Relaxed point defects in InSbGaAs (P3m1)

Each is one defect in a periodic cell, named by the atoms that it adds and removes. Nearby atoms may have rearranged, and its site needn't be the most stable one. Unless it was free, the lattice is the bulk crystal's, which may come from another functional.

One interstitial As atom (As13Ga12In12Sb12, charge -3), relaxed in r2SCAN+rVV10:
49
Lattice="8.5868 0 -7.0875 -4.2934 7.4364 -7.0875 4.2934 7.4364 7.0875" pbc="T T T"
Ga 4.325 5.164 -10.232
Ga 2.341 8.578 -10.23
Ga 6.377 8.652 -10.139
As 4.438 7.533 -8.975
As 4.24 4.636 -7.811
As 1.803 8.775 -7.81
As 6.926 8.971 -7.731
In 2.204 6.221 -7.168
In 6.287 6.392 -7.232
In 4.347 9.671 -7.227
In 8.356 2.547 -7.092
In -2.068 6.262 -7.12
In 6.406 13.486 -7.123
Sb 6.424 6.223 -4.357
Sb 4.308 9.873 -4.364
Sb 8.62 2.53 -4.31
Sb -2.088 6.246 -4.307
Sb 2.168 6.205 -4.307
Sb 6.426 13.603 -4.303
Sb 4.397 2.387 -4.19
Sb -0.108 9.909 -4.209
Sb 8.672 10.064 -4.144
Ga 4.294 12.347 -3.452
Ga 2.172 1.278 -3.371
Ga 4.303 4.923 -3.419
Ga 0.029 4.974 -3.413
Ga 8.561 4.996 -3.427
Ga 2.141 8.718 -3.427
Ga 6.505 8.683 -3.439
Ga 0.02 12.388 -3.377
Ga 10.75 8.702 -3.343
As 8.547 4.803 -0.961
As -0.133 5.017 -0.956
As 6.4 8.452 -0.982
As 4.327 12.384 -0.979
As 1.889 1.276 -0.936
As 4.145 4.92 -0.944
As 10.647 8.55 -0.894
As 2.275 8.7 -0.949
As 0.093 12.491 -0.92
In 4.41 9.901 -0.063
In 6.363 5.995 -0.047
In 2.037 6.232 -0.041
In 3.946 2.504 0.063
In 8.457 9.629 0.089
In 0.423 10.143 0.173
Sb 2.148 6.234 2.805
Sb 6.433 6.202 2.784
Sb 4.323 9.927 2.782

One interstitial As atom (As13Ga12In12Sb12, charge +2, atomic moments summing to 0.6 μB), loosely relaxed in r2SCAN+rVV10:
49
Lattice="8.5868 0 -7.0875 -4.2934 7.4364 -7.0875 4.2934 7.4364 7.0875" pbc="T T T"
Ga 4.342 4.97 -10.393
Ga 2.187 8.71 -10.389
Ga 6.261 8.831 -10.391
As 4.247 4.921 -7.963
As 2.102 8.675 -7.939
As 6.281 8.732 -7.924
In 8.484 2.518 -7.117
In 2.129 6.188 -7.088
In 6.347 6.213 -7.076
In -2.175 6.251 -7.089
In 4.167 10.015 -7.05
In 8.478 9.93 -7.035
Sb 4.338 2.468 -4.252
Sb 8.498 2.641 -4.294
Sb 2.311 6.182 -4.274
Sb 6.464 6.252 -4.26
Sb 4.503 10.078 -4.268
Sb -2.086 6.268 -4.235
Sb 0.09 9.931 -4.232
Sb 8.682 9.93 -4.238
Sb 6.523 13.701 -4.233
Ga 2.451 8.729 -3.451
Ga 2.187 1.23 -3.37
Ga 0.136 4.873 -3.414
Ga 4.416 4.912 -3.302
Ga 8.628 5.077 -3.331
Ga 6.543 8.702 -3.332
Ga 10.796 8.677 -3.328
Ga 4.373 12.517 -3.301
Ga 0.053 12.427 -3.231
As -0.016 7.614 -2.636
As 2.001 8.614 -0.963
As 2.033 1.266 -0.914
As 4.282 4.907 -0.851
As -0.053 5.026 -0.927
As 8.539 5.026 -0.887
As 6.355 8.669 -0.893
As 10.662 8.686 -0.885
As 4.25 12.427 -0.866
As -0.038 12.409 -0.796
In 4.215 9.936 -0.052
In 4.203 2.406 -0.027
In 2.148 6.147 0.029
In 6.383 6.204 0.029
In 10.68 6.225 0.041
In 8.505 9.888 0.02
Sb 2.226 6.202 2.844
Sb 6.473 6.177 2.846
Sb 4.325 9.853 2.77

One interstitial As atom (As13Ga12In12Sb12, charge -2, atomic moments summing to 0.6 μB), relaxed in r2SCAN+rVV10:
49
Lattice="8.5868 0 -7.0875 -4.2934 7.4364 -7.0875 4.2934 7.4364 7.0875" pbc="T T T"
Ga 4.307 5.129 -10.325
Ga 2.294 8.566 -10.293
Ga 6.422 8.643 -10.211
As 4.426 7.509 -9.053
As 4.226 4.737 -7.874
As 1.859 8.763 -7.857
As 6.882 8.927 -7.779
In 6.326 6.352 -7.222
In 4.347 9.697 -7.225
In 8.419 2.517 -7.087
In 2.136 6.214 -7.141
In -2.096 6.265 -7.137
In 6.392 13.516 -7.129
Sb 4.304 9.865 -4.355
Sb 8.622 2.506 -4.285
Sb -2.087 6.228 -4.32
Sb 2.158 6.201 -4.29
Sb 6.424 6.206 -4.345
Sb 6.394 13.588 -4.32
Sb 4.375 2.416 -4.182
Sb -0.077 9.927 -4.205
Sb 8.66 10.024 -4.154
Ga 2.163 1.274 -3.375
Ga 4.301 4.939 -3.394
Ga 0.025 4.963 -3.394
Ga 8.562 4.982 -3.403
Ga 2.145 8.703 -3.406
Ga 6.493 8.674 -3.423
Ga 4.274 12.34 -3.437
Ga 0.014 12.404 -3.355
Ga 10.75 8.691 -3.324
As 6.429 8.51 -0.958
As 4.295 12.37 -0.968
As 1.95 1.284 -0.935
As 8.543 4.821 -0.945
As 4.181 4.942 -0.925
As -0.1 4.996 -0.931
As 10.663 8.589 -0.874
As 2.259 8.691 -0.935
As 0.063 12.478 -0.901
In 6.383 6.046 -0.031
In 2.061 6.227 -0.021
In 4.391 9.892 -0.046
In 4.013 2.512 0.072
In 8.491 9.712 0.098
In 0.376 10.112 0.166
Sb 2.14 6.223 2.822
Sb 6.428 6.205 2.798
Sb 4.305 9.92 2.794

One interstitial Sb atom (As12Ga12In12Sb13, charge +1), loosely relaxed in r2SCAN+rVV10:
49
Lattice="8.5868 0 -7.0875 -4.2934 7.4364 -7.0875 4.2934 7.4364 7.0875" pbc="T T T"
Ga 2.191 8.622 -10.452
Ga 4.273 4.844 -10.398
Sb 5.191 7.595 -8.823
As 6.421 9.901 -8.46
As 2.163 8.555 -7.997
As 4.191 4.636 -7.927
In 8.457 2.421 -7.196
In 2.118 6.035 -7.091
In 0.043 9.886 -7.145
In 6.416 13.514 -7.07
In 6.408 5.87 -7.026
In -2.187 6.275 -7.048
In 4.107 10.104 -7.021
Sb 8.458 2.584 -4.408
Sb 2.179 6.164 -4.286
Sb 6.424 6.227 -4.262
Sb 8.61 9.837 -4.265
Sb 0.239 10.017 -4.338
Sb 4.307 2.437 -4.228
Sb -2.129 6.223 -4.152
Sb 4.297 9.936 -4.229
Sb 6.451 13.576 -4.237
Ga -2.077 9.015 -3.793
Ga 4.32 4.934 -3.39
Ga 0.053 4.953 -3.354
Ga 10.746 8.609 -3.353
Ga 6.441 8.69 -3.359
Ga 2.16 1.27 -3.303
Ga 8.564 4.993 -3.338
Ga 2.216 8.603 -3.321
Ga 0.063 12.437 -3.261
Ga 4.271 12.418 -3.316
As 0.013 4.885 -0.928
As 4.258 4.902 -0.938
As 8.43 5.093 -0.886
As 10.647 8.538 -0.911
As 2.113 8.55 -0.878
As 6.26 8.632 -0.919
As 2.125 1.282 -0.842
As 0.051 12.367 -0.808
As 4.192 12.369 -0.85
In 2.131 6.075 0.046
In 6.275 6.228 0.045
In 0.031 9.823 0.021
In 4.176 9.894 0.039
In 8.46 9.629 0.055
Sb 2.17 6.128 2.864
Sb 6.441 6.248 2.856
Sb 4.277 9.905 2.857

One interstitial Sb atom (As12Ga12In12Sb13, charge +3), relaxed in r2SCAN+rVV10:
49
Lattice="8.5868 0 -7.0875 -4.2934 7.4364 -7.0875 4.2934 7.4364 7.0875" pbc="T T T"
Sb 4.323 7.459 -9.498
As 4.247 4.972 -7.982
As 2.105 8.643 -8.012
As 6.408 8.639 -7.997
In 8.565 2.398 -7.11
In 2.007 6.132 -7.041
In 6.477 6.124 -7.014
In 4.249 9.948 -7.014
Sb 8.643 2.52 -4.255
Sb 4.159 2.621 -4.311
Sb -2.071 6.204 -4.252
Sb 8.63 9.741 -4.309
Sb 0.234 10.048 -4.314
Sb 6.436 13.639 -4.251
Sb 2.125 6.232 -4.246
Sb 6.467 6.196 -4.223
Sb 4.358 9.934 -4.226
Ga 6.261 1.389 -3.455
Ga -1.86 8.811 -3.453
Ga 8.626 12.169 -3.431
Ga 2.145 1.258 -3.333
Ga 0.057 4.926 -3.281
Ga 4.289 5.05 -3.345
Ga 8.615 4.991 -3.267
Ga 10.805 8.622 -3.335
Ga 2.25 8.676 -3.333
Ga 6.457 8.664 -3.33
Ga 4.282 12.406 -3.293
Ga 0.062 12.486 -3.331
As 2.156 1.218 -0.879
As 4.256 4.995 -0.905
As 2.115 8.611 -0.9
As 10.693 8.649 -0.887
As 6.381 8.671 -0.892
As 4.198 12.323 -0.857
As -0.046 12.398 -0.888
As -0.009 4.889 -0.846
As 8.534 4.956 -0.834
In 4.234 2.546 -0.022
In 2.098 6.155 0.041
In 6.389 6.205 0.022
In 10.688 6.183 -0.007
In 8.533 9.842 -0.025
In 0.056 9.942 -0.023
In 4.228 9.856 0.035
In 2.092 13.624 -0.003
Sb 2.166 6.161 2.848
Sb 6.487 6.252 2.832
Sb 4.298 9.92 2.842

One interstitial Sb atom (As12Ga12In12Sb13, charge -1), relaxed in r2SCAN+rVV10:
49
Lattice="8.5868 0 -7.0875 -4.2934 7.4364 -7.0875 4.2934 7.4364 7.0875" pbc="T T T"
Sb 4.942 6.795 -11.694
Ga 6.54 8.787 -10.456
Ga 2.239 8.597 -10.433
As 2.1 8.604 -7.96
As 6.369 8.598 -8.026
As 4.162 4.888 -7.943
In 6.338 6.129 -7.139
In 4.239 9.895 -7.133
In 8.491 9.866 -7.12
In 8.539 2.451 -6.992
In 2.025 6.148 -6.997
In -0.018 9.869 -7.025
In 6.342 13.596 -6.995
Sb -0.758 6.794 -4.663
Sb 6.47 6.309 -4.3
Sb 4.287 9.947 -4.295
Sb 8.596 9.891 -4.272
Sb 4.396 2.513 -4.207
Sb 8.597 2.647 -4.178
Sb 2.376 6.129 -4.184
Sb 0.108 10.127 -4.227
Sb 6.123 13.524 -4.175
Ga 2.191 8.659 -3.373
Ga 2.21 1.376 -3.313
Ga 0.173 4.887 -3.267
Ga 4.506 4.949 -3.281
Ga 8.536 5.107 -3.334
Ga 6.438 8.75 -3.332
Ga 10.759 8.717 -3.287
Ga 4.01 12.339 -3.266
Ga 8.306 12.259 -3.287
As 2.103 1.266 -0.875
As 8.5 4.97 -0.891
As 2.076 8.646 -0.907
As 6.372 8.658 -0.868
As -0.161 12.346 -0.936
As -0.059 4.917 -0.848
As 4.26 4.928 -0.847
As 10.684 8.648 -0.821
As 4.143 12.35 -0.834
In 2.083 6.175 0.001
In 4.205 9.871 0.024
In 1.947 13.623 -0.031
In 6.369 6.181 0.06
In 8.517 9.872 0.065
Sb 2.086 6.279 2.828
Sb 4.317 9.912 2.845
Sb 6.351 6.349 2.877
Ga 4.239 5.13 3.726

One interstitial Sb atom (As12Ga12In12Sb13, charge -3), relaxed in r2SCAN+rVV10:
49
Lattice="8.5868 0 -7.0875 -4.2934 7.4364 -7.0875 4.2934 7.4364 7.0875" pbc="T T T"
Ga 4.307 5.006 -10.261
Ga 2.177 8.652 -10.277
Ga 6.537 8.733 -10.136
Sb 4.474 7.554 -8.87
As 4.244 4.616 -7.804
As 1.79 8.783 -7.817
As 7.061 9.04 -7.722
In 2.162 6.192 -7.175
In 6.43 6.431 -7.167
In 4.457 9.766 -7.15
In -2.066 6.297 -7.092
In 6.417 13.488 -7.093
In 8.272 2.577 -7.042
Sb 8.613 2.494 -4.267
Sb 2.145 6.199 -4.324
Sb 6.428 6.196 -4.338
Sb -2.114 6.261 -4.27
Sb 4.325 9.886 -4.338
Sb -0.052 9.952 -4.291
Sb 6.443 13.615 -4.272
Sb 4.304 2.411 -4.248
Sb 8.682 9.982 -4.186
Ga 2.145 8.71 -3.457
Ga 2.12 1.278 -3.359
Ga 4.275 4.927 -3.433
Ga 0.005 4.969 -3.419
Ga 8.565 4.969 -3.407
Ga 6.496 8.654 -3.445
Ga 0.029 12.398 -3.365
Ga 4.298 12.366 -3.448
Ga 10.755 8.667 -3.321
As 4.128 4.895 -0.964
As -0.097 5.008 -0.962
As 6.368 8.387 -1.005
As 2.318 8.687 -0.986
As 4.29 12.379 -0.981
As 1.782 1.284 -0.938
As 8.555 4.832 -0.939
As 10.618 8.538 -0.881
As 0.106 12.529 -0.915
In 4.434 9.897 -0.08
In 3.886 2.458 -0.029
In 6.338 5.948 -0.034
In 2.051 6.235 -0.043
In 8.394 9.602 0.02
In 0.549 10.203 0.149
Sb 2.147 6.211 2.808
Sb 6.432 6.21 2.785
Sb 4.291 9.922 2.767

One interstitial Sb atom (As12Ga12In12Sb13, charge +2, atomic moments summing to 0.5 μB), relaxed in r2SCAN+rVV10:
49
Lattice="8.5868 0 -7.0875 -4.2934 7.4364 -7.0875 4.2934 7.4364 7.0875" pbc="T T T"
Sb 4.299 7.449 -9.45
As 4.257 4.949 -7.993
As 6.422 8.635 -7.991
As 2.018 8.701 -7.962
In 8.528 2.402 -7.097
In 2.033 6.166 -7.062
In 6.48 6.121 -7.032
In 4.226 9.923 -7.026
Sb 4.175 2.613 -4.29
Sb -2.024 6.157 -4.287
Sb 2.153 6.236 -4.256
Sb 8.614 9.768 -4.313
Sb 0.178 10.059 -4.281
Sb 6.452 13.645 -4.256
Sb 8.651 2.482 -4.242
Sb 6.491 6.171 -4.233
Sb 4.359 9.91 -4.235
Ga 8.684 12.203 -3.453
Ga 6.269 1.366 -3.391
Ga -1.868 8.72 -3.435
Ga 2.218 8.693 -3.351
Ga 2.149 1.259 -3.323
Ga 0.092 4.908 -3.317
Ga 8.628 4.959 -3.272
Ga 4.306 5.054 -3.339
Ga 6.466 8.644 -3.338
Ga 10.785 8.637 -3.346
Ga 4.31 12.387 -3.325
Ga 0.063 12.487 -3.312
As 2.121 1.251 -0.875
As -0.003 4.887 -0.871
As 4.234 5.019 -0.899
As 2.102 8.641 -0.91
As 6.381 8.661 -0.894
As 10.668 8.651 -0.895
As 4.232 12.336 -0.889
As -0.024 12.432 -0.876
As 8.531 4.942 -0.834
In 4.196 2.574 0.017
In 2.084 6.186 0.036
In 6.381 6.195 0.035
In 10.686 6.182 -0.01
In 8.522 9.843 -0.006
In 4.234 9.87 0.016
In 0.031 9.966 -0.029
In 2.136 13.647 -0.019
Sb 2.168 6.165 2.85
Sb 6.496 6.242 2.848
Sb 4.307 9.898 2.83

One interstitial Sb atom (As12Ga12In12Sb13, charge -2, atomic moments summing to 0.5 μB), loosely relaxed in r2SCAN+rVV10:
49
Lattice="8.5868 0 -7.0875 -4.2934 7.4364 -7.0875 4.2934 7.4364 7.0875" pbc="T T T"
Ga 4.266 4.968 -10.346
Ga 2.145 8.635 -10.31
Ga 6.611 8.701 -10.238
Sb 4.475 7.499 -8.915
As 4.186 4.698 -7.872
As 1.846 8.767 -7.845
As 7.039 8.968 -7.787
In 6.434 6.374 -7.168
In 4.471 9.745 -7.163
In 2.065 6.178 -7.143
In -2.091 6.304 -7.094
In 6.382 13.535 -7.103
In 8.358 2.528 -7.022
Sb -2.119 6.228 -4.266
Sb 2.129 6.202 -4.303
Sb 6.431 6.176 -4.33
Sb 4.331 9.875 -4.348
Sb 0.002 9.984 -4.3
Sb 6.411 13.612 -4.285
Sb 4.289 2.453 -4.218
Sb 8.625 2.46 -4.22
Sb 8.663 9.946 -4.227
Ga 2.116 1.273 -3.368
Ga 0.008 4.955 -3.382
Ga 4.272 4.961 -3.401
Ga 8.576 4.953 -3.385
Ga 6.488 8.648 -3.438
Ga 2.162 8.706 -3.441
Ga 4.281 12.353 -3.441
Ga 10.748 8.676 -3.312
Ga 0.024 12.426 -3.349
As 6.403 8.45 -0.984
As 2.302 8.686 -0.976
As 4.237 12.358 -0.976
As 1.853 1.292 -0.938
As 8.549 4.827 -0.925
As 4.159 4.931 -0.939
As -0.076 4.977 -0.92
As 10.628 8.599 -0.864
As 0.068 12.554 -0.903
In 4.413 9.885 -0.06
In 3.958 2.476 -0.032
In 6.361 6.003 -0.028
In 2.063 6.241 -0.022
In 8.424 9.678 0.062
In 0.492 10.203 0.102
Sb 2.141 6.214 2.823
Sb 6.432 6.214 2.793
Sb 4.279 9.92 2.782

One interstitial Ga atom (As12Ga13In12Sb12, charge +3), relaxed in r2SCAN+rVV10:
49
Lattice="8.5868 0 -7.0875 -4.2934 7.4364 -7.0875 4.2934 7.4364 7.0875" pbc="T T T"
Ga 2.161 8.629 -10.484
Ga 4.263 4.995 -10.45
Ga 6.513 8.697 -10.048
As 4.238 4.924 -8.009
As 2.135 8.599 -8.019
As 6.357 8.632 -7.681
In 8.405 2.516 -7.217
In 2.121 6.145 -7.07
In 6.366 13.561 -7.077
In 6.348 6.083 -7.015
In 4.165 9.939 -7.031
In 8.576 9.873 -7.014
Ga -2.125 8.692 -5.569
Sb 4.373 2.54 -4.294
Sb -2.125 6.228 -4.254
Sb 2.218 6.197 -4.269
Sb 6.422 13.616 -4.28
Sb 8.639 2.496 -4.236
Sb 6.468 6.205 -4.221
Sb 0.009 9.923 -4.243
Sb 4.298 9.929 -4.235
Sb 8.63 9.952 -4.22
Ga 2.208 1.273 -3.585
Ga 0.091 4.987 -3.393
Ga 8.646 5.022 -3.353
Ga 2.2 8.64 -3.354
Ga 6.475 8.703 -3.351
Ga -0.02 12.468 -3.393
Ga 4.345 4.984 -3.308
Ga 10.761 8.708 -3.309
Ga 4.316 12.387 -3.317
As 2.016 1.163 -0.979
As 8.528 4.922 -0.913
As -0.063 4.995 -0.926
As 4.223 4.976 -0.861
As 2.073 8.644 -0.913
As 6.364 8.639 -0.898
As 10.62 8.6 -0.869
As -0.123 12.298 -0.938
As 4.29 12.336 -0.868
In 4.306 2.471 -0.198
In 2.06 13.45 -0.139
In 2.065 6.191 0.012
In 6.409 6.171 -0.003
In 4.217 9.847 -0.002
In 8.485 9.887 -0.03
Sb 6.476 6.172 2.826
Sb 2.152 6.266 2.813
Sb 4.279 9.947 2.825

One interstitial In atom (As12Ga12In13Sb12, charge +3), loosely relaxed in r2SCAN+rVV10:
49
Lattice="8.5868 0 -7.0875 -4.2934 7.4364 -7.0875 4.2934 7.4364 7.0875" pbc="T T T"
Ga 4.336 4.998 -10.456
Ga 2.196 8.699 -10.455
Ga 6.458 8.687 -10.451
As 4.276 4.843 -7.975
As 2.051 8.708 -7.974
As 6.461 8.69 -7.971
In 4.261 7.408 -7.41
In 8.596 2.38 -7.047
In 6.765 5.946 -7.036
In 1.758 5.957 -7.023
In 4.232 10.313 -7.028
Sb 2.181 6.221 -4.255
Sb 6.486 6.22 -4.259
Sb 4.32 9.949 -4.254
Sb 4.306 2.469 -4.207
Sb 8.618 2.504 -4.237
Sb -2.108 6.217 -4.238
Sb 8.655 9.942 -4.203
Sb 0 9.969 -4.201
Sb 6.468 13.659 -4.23
Ga 0.04 4.946 -3.428
Ga 4.345 4.959 -3.409
Ga 8.664 4.995 -3.42
Ga 2.158 8.72 -3.406
Ga 6.497 8.715 -3.406
Ga 4.302 12.442 -3.416
Ga 2.162 1.247 -3.345
Ga 10.802 8.69 -3.347
Ga 0.029 12.447 -3.348
As 0.192 4.803 -0.989
As 4.311 4.927 -0.953
As 8.568 5.194 -0.977
As 2.08 8.61 -0.954
As 6.385 8.689 -0.952
As 4.042 12.242 -0.984
As 2.136 1.167 -0.897
As 10.735 8.685 -0.897
As -0.083 12.364 -0.901
In 2.202 6.174 -0.005
In 6.357 6.24 0.001
In 10.746 6.236 0.047
In 4.217 9.801 -0.001
In 2.03 13.599 0.04
In 4.129 2.522 0.104
In 8.547 9.724 0.097
In 0.084 9.95 0.1
Sb 2.197 6.238 2.798
Sb 6.444 6.23 2.806
Sb 4.329 9.913 2.798

One interstitial In atom (As12Ga12In13Sb12, charge +1), relaxed in r2SCAN+rVV10:
49
Lattice="8.5868 0 -7.0875 -4.2934 7.4364 -7.0875 4.2934 7.4364 7.0875" pbc="T T T"
Ga 6.33 8.797 -10.521
Ga 4.301 5 -10.431
Ga 2.148 8.72 -10.418
As 4.238 4.937 -7.982
As 2.117 8.697 -7.966
As 6.342 8.713 -7.983
In 8.539 2.414 -7.09
In 2.137 6.227 -7.081
In 6.353 6.175 -7.064
In 4.21 9.996 -7.086
In 8.543 9.963 -7.044
Sb 8.494 2.585 -4.287
Sb -2.145 6.221 -4.269
Sb 2.209 6.231 -4.266
Sb 6.445 6.266 -4.254
Sb 0.029 9.975 -4.267
Sb 4.432 10.036 -4.285
Sb 6.469 13.701 -4.262
Sb 4.296 2.511 -4.243
Sb 8.639 9.961 -4.243
Ga 0.044 4.853 -3.422
Ga 8.581 5.035 -3.352
Ga 10.757 8.691 -3.353
Ga 2.324 8.793 -3.405
Ga 2.196 1.239 -3.322
Ga 4.341 4.984 -3.339
Ga 6.514 8.731 -3.348
Ga 0.029 12.44 -3.335
Ga 4.351 12.48 -3.331
In 0.014 7.477 -2.21
As 2.112 1.217 -0.876
As -0.027 4.913 -0.883
As 4.281 4.951 -0.889
As 8.529 5.009 -0.906
As 2.186 8.723 -0.856
As 6.435 8.682 -0.903
As 10.688 8.671 -0.902
As -0.042 12.41 -0.887
As 4.296 12.429 -0.883
In 4.248 2.471 -0.008
In 2.163 6.173 0.048
In 6.39 6.219 0.024
In 10.685 6.202 0.004
In 8.56 9.903 0.025
In 4.354 9.972 0.014
In 2.118 13.611 -0.005
Sb 6.468 6.216 2.843
Sb 4.339 9.835 2.817
Sb 2.157 6.216 2.851

In in place of one As atom (As11Ga12In13Sb12, charge -2), relaxed in r2SCAN+rVV10:
48
Lattice="8.5868 0 -7.0875 -4.2934 7.4364 -7.0875 4.2934 7.4364 7.0875" pbc="T T T"
Ga 2.197 8.698 -10.46
Ga 6.48 8.736 -10.55
Ga 4.353 4.994 -10.379
In 6.431 8.649 -8.032
As 2.055 8.677 -8.009
As 4.245 4.883 -7.929
In 8.531 2.454 -7.132
In 2.122 6.204 -7.091
In 6.386 6.151 -7.056
In 4.23 9.845 -7.075
In 6.427 13.551 -7.084
In 8.579 9.899 -7.048
Sb 4.313 2.497 -4.258
Sb 8.602 2.52 -4.332
Sb -2.132 6.234 -4.31
Sb 2.17 6.242 -4.253
Sb 0.056 9.949 -4.326
Sb 6.478 13.64 -4.251
Sb 6.476 6.184 -4.229
Sb 4.281 9.941 -4.241
Sb 8.65 9.976 -4.219
Ga 0.015 5.008 -3.363
Ga 6.477 8.707 -3.397
Ga 0.035 12.412 -3.368
Ga 2.174 1.264 -3.339
Ga 4.319 4.989 -3.342
Ga 8.605 4.957 -3.292
Ga 2.171 8.716 -3.286
Ga 10.76 8.69 -3.331
Ga 4.334 12.404 -3.334
As 2.105 1.218 -0.889
As -0.046 4.912 -0.912
As 4.226 4.958 -0.888
As 6.427 8.635 -0.928
As 10.694 8.606 -0.878
As 0.011 12.387 -0.913
As 4.283 12.375 -0.88
As 8.528 4.928 -0.839
As 2.177 8.682 -0.831
In 4.238 2.478 -0.035
In 2.066 6.184 0.003
In 6.391 6.181 -0.008
In 8.541 9.846 0
In 4.328 9.889 0.005
In 2.124 13.601 -0.02
Sb 2.149 6.207 2.837
Sb 6.475 6.223 2.824
Sb 4.317 9.947 2.838

In in place of one As atom (As11Ga12In13Sb12, charge -1, atomic moments summing to 0.6 μB), relaxed in r2SCAN+rVV10:
48
Lattice="8.5868 0 -7.0875 -4.2934 7.4364 -7.0875 4.2934 7.4364 7.0875" pbc="T T T"
Ga 2.216 8.693 -10.458
Ga 4.341 5 -10.392
In 6.397 8.634 -8.055
As 2.144 8.679 -8.005
As 4.264 4.908 -7.941
In 8.555 2.432 -7.128
In 2.134 6.204 -7.089
In 6.398 13.593 -7.082
In 6.436 6.137 -7.038
In 4.266 9.94 -7.006
In 8.597 9.978 -7.01
Sb 0.081 9.954 -4.364
Sb 4.327 2.488 -4.25
Sb 8.623 2.506 -4.324
Sb -2.131 6.226 -4.304
Sb 2.166 6.218 -4.259
Sb 6.472 6.173 -4.22
Sb 4.275 9.935 -4.199
Sb 8.617 9.956 -4.203
Sb 6.469 13.64 -4.25
Ga -2.054 8.741 -3.486
Ga 0.012 4.987 -3.37
Ga 6.452 8.679 -3.361
Ga 0.031 12.406 -3.391
Ga 2.179 1.254 -3.349
Ga 8.601 4.944 -3.297
Ga 4.315 4.976 -3.342
Ga 2.151 8.685 -3.308
Ga 10.762 8.673 -3.347
Ga 4.329 12.408 -3.326
As 2.128 1.197 -0.901
As -0.037 4.881 -0.92
As 4.225 4.96 -0.893
As 10.687 8.635 -0.89
As 2.101 8.66 -0.853
As 6.396 8.665 -0.9
As -0.028 12.405 -0.933
As 4.282 12.38 -0.876
As 8.512 4.969 -0.848
In 4.286 2.465 -0.073
In 2.058 6.158 0.006
In 6.37 6.201 0
In 4.269 9.897 0.006
In 8.538 9.875 0.011
In 2.125 13.592 -0.014
Sb 2.14 6.194 2.835
Sb 6.474 6.216 2.825
Sb 4.313 9.931 2.831

Sb in place of one Ga atom (As24Ga23In24Sb25, charge +2), relaxed in r2SCAN+rVV10:
96
Lattice="0 0 14.1751 12.8803 7.4364 0 0 14.8728 0" pbc="T T T"
In 6.445 6.199 0.008
In 4.291 9.903 0.009
In 8.576 9.914 0.004
In 10.723 13.634 0.009
In 12.877 17.338 0.004
In 8.593 17.351 0.008
Sb 4.483 2.591 2.79
Sb 2.159 6.22 2.825
Sb 6.463 6.213 2.833
Sb 10.724 6.195 2.823
Sb 0.021 9.917 2.83
Sb 4.302 9.922 2.834
Sb 8.597 9.937 2.829
Sb 12.722 10.009 2.796
Sb 2.143 13.454 2.794
Sb 6.461 13.637 2.826
Sb 10.739 13.644 2.834
Sb 8.609 17.371 2.833
Sb 2.156 1.25 3.706
Ga 0.014 5.043 3.787
Ga 4.293 5.049 3.789
Ga 8.578 4.962 3.759
Ga 10.664 8.627 3.79
Ga 2.153 8.692 3.76
Ga 6.445 8.688 3.75
Ga 4.366 12.373 3.789
Ga 8.597 12.401 3.759
Ga 6.516 16.075 3.787
Ga 10.739 16.122 3.751
Ga 12.798 19.803 3.788
As 4.287 4.978 6.227
As 8.578 4.954 6.207
As 2.142 8.676 6.208
As 6.433 8.674 6.2
As 10.707 8.658 6.229
As 4.308 12.384 6.228
As 8.585 12.389 6.207
As 12.878 12.414 6.226
As 6.456 16.096 6.226
As 10.728 16.11 6.201
As 12.851 19.816 6.227
As 2.142 1.238 6.334
In 2.144 6.213 7.131
In 6.452 6.207 7.114
In 4.292 9.895 7.112
In 8.564 9.919 7.114
In 12.806 9.952 7.12
In 2.139 13.552 7.119
In 6.454 13.62 7.129
In 10.715 13.642 7.112
In 12.874 17.328 7.114
In 4.363 17.389 7.119
In 8.602 17.357 7.114
In 10.712 21.056 7.131
Sb 0.005 2.49 9.938
Sb 4.307 2.491 9.938
Sb 2.155 6.214 9.941
Sb 6.453 6.211 9.931
Sb 10.738 6.205 9.94
Sb 0.009 9.919 9.931
Sb 4.304 9.921 9.929
Sb 8.589 9.93 9.931
Sb 2.155 13.641 9.939
Sb 6.456 13.64 9.94
Sb 10.74 13.648 9.93
Sb 8.602 17.366 9.931
Ga 2.149 1.249 10.819
Ga 4.298 4.977 10.824
Ga 8.584 4.965 10.834
Ga 2.149 8.691 10.836
Ga 6.441 8.685 10.835
Ga 10.722 8.682 10.824
Ga 4.303 12.395 10.825
Ga 8.595 12.402 10.836
Ga 12.879 12.413 10.826
Ga 6.455 16.117 10.825
Ga 10.735 16.121 10.835
Ga 12.873 19.83 10.824
As 2.145 1.238 13.294
As 4.293 4.972 13.286
As 8.578 4.952 13.292
As 2.143 8.674 13.294
As 6.434 8.673 13.292
As 10.713 8.666 13.286
As 4.3 12.38 13.288
As 8.584 12.389 13.294
As 12.872 12.406 13.288
As 6.454 16.102 13.286
As 10.729 16.108 13.293
As 12.862 19.815 13.286
In 12.866 9.916 14.103
In 2.142 13.618 14.103
In 4.307 17.357 14.104
In 2.144 6.197 14.173
In 6.441 13.626 14.173
In 10.724 21.062 14.171
